Relaxed structures: I4/mmm In(101) on P63/mmc La(0001)

9 cells of In(101) on 7 of La(0001), with [1-1-1] along [5-4-10]; the film is strained by +0.0% and −0.6% in the plane and +0.7% along its normal. The learned potential PET-MAD placed the film on the substrate, for up to three pairs of terminations. DFT then relaxed up to 6 Å on each side of the interface, with the rest of the substrate held and the rest of the film rigid, and the same atoms of each slab alone.

The interface (In45La28), relaxed in r2SCAN+rVV10:
73
Lattice="-1.8751 9.7435 0 -7.5005 -6.4957 0 0 0 35.84" pbc="T T F"
La -7.496 -4.337 6.854
La -5.621 -1.089 6.854
La -1.871 -1.089 6.854
La -7.496 2.159 6.854
La -3.746 2.159 6.854
La -5.621 5.407 6.854
La -1.871 5.407 6.854
La -5.613 -3.259 9.623
La -7.489 -0.012 9.623
La -3.738 -0.012 9.623
La -9.364 3.236 9.623
La -5.613 3.236 9.623
La -1.863 3.236 9.623
La -3.738 6.484 9.623
La -3.675 -2.466 12.6
La -5.715 0.976 12.607
La -1.743 1.008 12.592
La -7.426 4.149 12.577
La -3.627 4.163 12.61
La -1.918 7.258 12.643
La -7.507 -2.237 12.654
La -3.64 -0.145 15.138
La -9.116 2.9 15.385
La -5.763 -3.325 15.469
La -5.42 3.427 15.574
La -7.164 0.035 15.961
La -1.81 2.81 16.006
La -3.91 6.597 16.001
In -4.704 -1.456 18.046
In -1.877 -0.347 17.985
In -4.311 1.462 18.01
In -7.147 -4.963 18.158
In -7.104 2.504 18.294
In -7.655 -2.077 18.381
In -6.116 5.397 18.402
In -3.349 4.339 18.458
In -1.836 7.102 18.505
In -2.088 2.422 20.464
In -4.721 0.397 20.89
In -5.299 3.61 20.937
In -6.406 -4.816 21.04
In -4.061 -2.657 21.03
In -1.588 -0.626 21.041
In -7.863 1.631 21.106
In -2.91 5.902 21.15
In -7.316 -1.538 21.229
In -6.131 -2.966 23.733
In -3.631 -0.801 23.733
In -6.756 0.282 23.733
In -1.13 1.365 23.733
In -4.256 2.447 23.733
In -7.381 3.53 23.733
In -1.755 4.612 23.733
In -4.881 5.695 23.733
In -2.381 7.86 23.733
In -8.019 -3.317 26.382
In -5.519 -1.152 26.382
In -8.644 -0.069 26.382
In -3.019 1.013 26.382
In -6.144 2.096 26.382
In -9.269 3.178 26.382
In -3.644 4.261 26.382
In -6.769 5.344 26.382
In -4.269 7.509 26.382
In -6.778 -4.743 29.096
In -4.278 -2.578 29.096
In -7.403 -1.496 29.096
In -1.777 -0.413 29.096
In -4.903 0.67 29.096
In -8.028 1.752 29.096
In -2.402 2.835 29.096
In -5.528 3.917 29.096
In -3.027 6.083 29.096

The strained slab of I4/mmm In(101) alone (In45), relaxed in r2SCAN+rVV10:
45
Lattice="-1.8751 9.7435 0 -7.5005 -6.4957 0 0 0 24" pbc="T T F"
In -7.868 -3.608 6.682
In -5.363 -1.451 6.681
In -8.48 -0.353 6.685
In -2.868 0.724 6.682
In -5.983 1.807 6.682
In -9.115 2.891 6.681
In -3.484 3.98 6.684
In -6.614 5.05 6.68
In -4.111 7.221 6.684
In -6.501 -4.742 9.38
In -3.999 -2.577 9.381
In -7.123 -1.494 9.382
In -1.501 -0.41 9.381
In -4.626 0.672 9.382
In -7.75 1.756 9.381
In -2.125 2.838 9.382
In -5.25 3.92 9.381
In -2.747 6.085 9.383
In -5.912 -3.049 11.988
In -3.412 -0.884 11.988
In -6.537 0.199 11.988
In -0.912 1.282 11.988
In -4.037 2.364 11.988
In -7.162 3.447 11.988
In -1.537 4.53 11.988
In -4.662 5.612 11.988
In -2.162 7.777 11.988
In -7.801 -3.4 14.636
In -5.3 -1.235 14.636
In -8.425 -0.152 14.636
In -2.8 0.93 14.636
In -5.925 2.013 14.636
In -9.051 3.096 14.636
In -3.425 4.178 14.636
In -6.55 5.261 14.636
In -4.05 7.426 14.636
In -6.559 -4.826 17.35
In -4.059 -2.661 17.35
In -7.184 -1.578 17.35
In -1.559 -0.496 17.35
In -4.684 0.587 17.35
In -7.809 1.669 17.35
In -2.184 2.752 17.35
In -5.309 3.835 17.35
In -2.809 6 17.35
